Relaxed surfaces of YbSn3 (Pm-3m)

Miller indices refer to the conventional cell with roughly a = 4.7 Å. A slab's termination, or an adsorbate's site, needn't be the most stable one. Unless it was free, the lattice is the bulk crystal's, which may come from another functional.

A (111) slab (18 Sn and 6 Yb atoms), relaxed in r2SCAN:
24
Lattice="6.6221 0 0 3.311 5.7349 0 0 0 28.7573" pbc="T T F"
Sn 4.982 2.876 7.614
Sn 8.262 2.876 7.614
Sn 6.622 5.717 7.614
Yb 0 0 7.789
Sn 1.707 0.985 10.294
Sn 4.915 0.985 10.294
Sn 3.311 3.764 10.294
Yb 6.622 3.823 10.459
Yb 3.311 1.912 13.034
Sn 6.622 1.906 13.048
Sn 4.962 4.782 13.048
Sn 8.282 4.782 13.048
Yb 0 0 15.724
Sn 3.311 0.005 15.709
Sn 1.66 2.865 15.709
Sn 4.962 2.865 15.709
Yb 6.622 3.823 18.299
Sn 1.604 0.926 18.463
Sn 5.018 0.926 18.463
Sn 3.311 3.883 18.463
Yb 3.311 1.912 20.969
Sn 6.622 1.93 21.144
Sn 4.982 4.77 21.144
Sn 8.262 4.77 21.144

A (221) slab (42 Sn and 14 Yb atoms), relaxed in r2SCAN:
56
Lattice="6.6221 0 0 0 19.8663 0 0 0 26.1659" pbc="T T F"
Sn 1.507 1.498 7.791
Sn 5.115 1.498 7.791
Sn 3.311 8.806 8.426
Sn 0 18.723 8.437
Yb 0 8.762 8.613
Yb 3.311 18.707 8.641
Sn 1.757 6.14 9.117
Sn 4.865 6.14 9.117
Sn 1.671 15.961 9.232
Sn 4.952 15.961 9.232
Sn 0 3.347 9.801
Sn 3.311 13.278 9.837
Yb 3.311 3.331 10.002
Yb 0 13.293 10.149
Sn 1.727 10.546 10.614
Sn 4.895 10.546 10.614
Sn 1.616 0.549 10.798
Sn 5.006 0.549 10.798
Sn 0 7.713 11.507
Sn 3.311 17.639 11.564
Yb 3.311 7.782 11.65
Yb 0 17.654 11.684
Sn 1.644 5.001 12.197
Sn 4.978 5.001 12.197
Sn 1.687 14.869 12.315
Sn 4.935 14.869 12.315
Yb 0 2.207 13.083
Sn 3.311 2.207 13.083
Sn 0 12.141 13.083
Yb 3.311 12.141 13.083
Sn 1.687 9.412 13.851
Sn 4.935 9.412 13.851
Sn 1.644 19.28 13.968
Sn 4.978 19.28 13.968
Yb 0 6.627 14.482
Yb 3.311 16.499 14.515
Sn 3.311 6.642 14.602
Sn 0 16.568 14.659
Sn 1.616 3.866 15.368
Sn 5.006 3.866 15.368
Sn 1.727 13.735 15.552
Sn 4.895 13.735 15.552
Yb 0 10.988 16.017
Yb 3.311 1.084 16.164
Sn 3.311 11.003 16.329
Sn 0 1.067 16.365
Sn 1.671 8.32 16.934
Sn 4.952 8.32 16.934
Sn 1.757 18.141 17.049
Sn 4.865 18.141 17.049
Yb 3.311 5.574 17.525
Yb 0 15.519 17.553
Sn 0 5.558 17.729
Sn 3.311 15.475 17.74
Sn 1.507 2.917 18.375
Sn 5.115 2.917 18.375

A (110) slab (30 Sn and 10 Yb atoms), relaxed in r2SCAN:
40
Lattice="6.6221 0 0 0 9.3651 0 0 0 31.7952" pbc="T T F"
Sn 3.311 0 7.871
Yb 0 0 7.959
Sn 1.742 2.336 9.287
Sn 4.881 2.336 9.287
Sn 1.742 7.029 9.287
Sn 4.881 7.029 9.287
Sn 0 4.683 10.77
Sn 0 0 11.037
Yb 3.311 4.683 10.959
Yb 3.311 0 11.228
Sn 1.629 2.364 12.56
Sn 4.993 2.364 12.56
Sn 1.629 7.001 12.56
Sn 4.993 7.001 12.56
Yb 0 4.683 14.186
Sn 3.311 4.683 14.242
Yb 0 0 14.274
Sn 3.311 0 14.349
Sn 1.656 2.341 15.898
Sn 4.967 2.341 15.898
Sn 1.656 7.024 15.898
Sn 4.967 7.024 15.898
Sn 0 4.683 17.447
Yb 3.311 4.683 17.521
Sn 0 0 17.553
Yb 3.311 0 17.609
Sn 1.682 2.318 19.235
Sn 4.94 2.318 19.235
Sn 1.682 7.047 19.235
Sn 4.94 7.047 19.235
Yb 0 4.683 20.568
Yb 0 0 20.837
Sn 3.311 4.683 20.759
Sn 3.311 0 21.025
Sn 1.569 2.347 22.509
Sn 5.053 2.347 22.509
Sn 1.569 7.018 22.509
Sn 5.053 7.018 22.509
Yb 3.311 4.683 23.836
Sn 0 4.683 23.924

A (211) slab (42 Sn and 14 Yb atoms), relaxed in r2SCAN:
56
Lattice="6.6221 0 0 0 16.2208 0 0 0 28.6214" pbc="T T F"
Sn 1.643 16.135 7.764
Sn 4.979 16.135 7.764
Sn 3.311 2.425 8.527
Sn 3.311 10.995 8.724
Yb 0 2.662 8.755
Yb 0 10.863 8.915
Sn 1.677 5.369 9.443
Sn 4.945 5.369 9.443
Sn 1.714 13.576 9.448
Sn 4.908 13.576 9.448
Sn 0 7.904 10.266
Yb 3.311 8.089 10.495
Sn 0 16.206 10.538
Yb 3.311 16.169 10.769
Sn 1.692 2.722 11.441
Sn 4.93 2.722 11.441
Sn 1.711 10.823 11.509
Sn 4.911 10.823 11.509
Sn 3.311 5.381 12.286
Yb 0 5.384 12.428
Yb 0 13.512 12.446
Sn 3.311 13.525 12.508
Sn 1.619 8.124 13.267
Sn 5.003 8.124 13.267
Sn 1.647 0.004 13.455
Sn 4.975 0.004 13.455
Sn 0 2.703 14.311
Yb 3.311 2.703 14.311
Sn 0 10.814 14.311
Yb 3.311 10.814 14.311
Sn 1.647 5.403 15.167
Sn 4.975 5.403 15.167
Sn 1.619 13.504 15.354
Sn 5.003 13.504 15.354
Sn 3.311 8.103 16.113
Yb 0 0.023 16.194
Yb 0 8.116 16.176
Sn 3.311 0.026 16.336
Sn 1.711 10.805 17.112
Sn 4.911 10.805 17.112
Sn 1.692 2.685 17.181
Sn 4.93 2.685 17.181
Yb 3.311 5.458 17.852
Sn 0 5.422 18.083
Yb 3.311 13.539 18.126
Sn 0 13.724 18.355
Sn 1.677 0.037 19.179
Sn 4.945 0.037 19.179
Sn 1.714 8.052 19.173
Sn 4.908 8.052 19.173
Yb 0 10.765 19.706
Yb 0 2.745 19.866
Sn 3.311 10.633 19.897
Sn 3.311 2.982 20.094
Sn 1.643 5.492 20.858
Sn 4.979 5.492 20.858
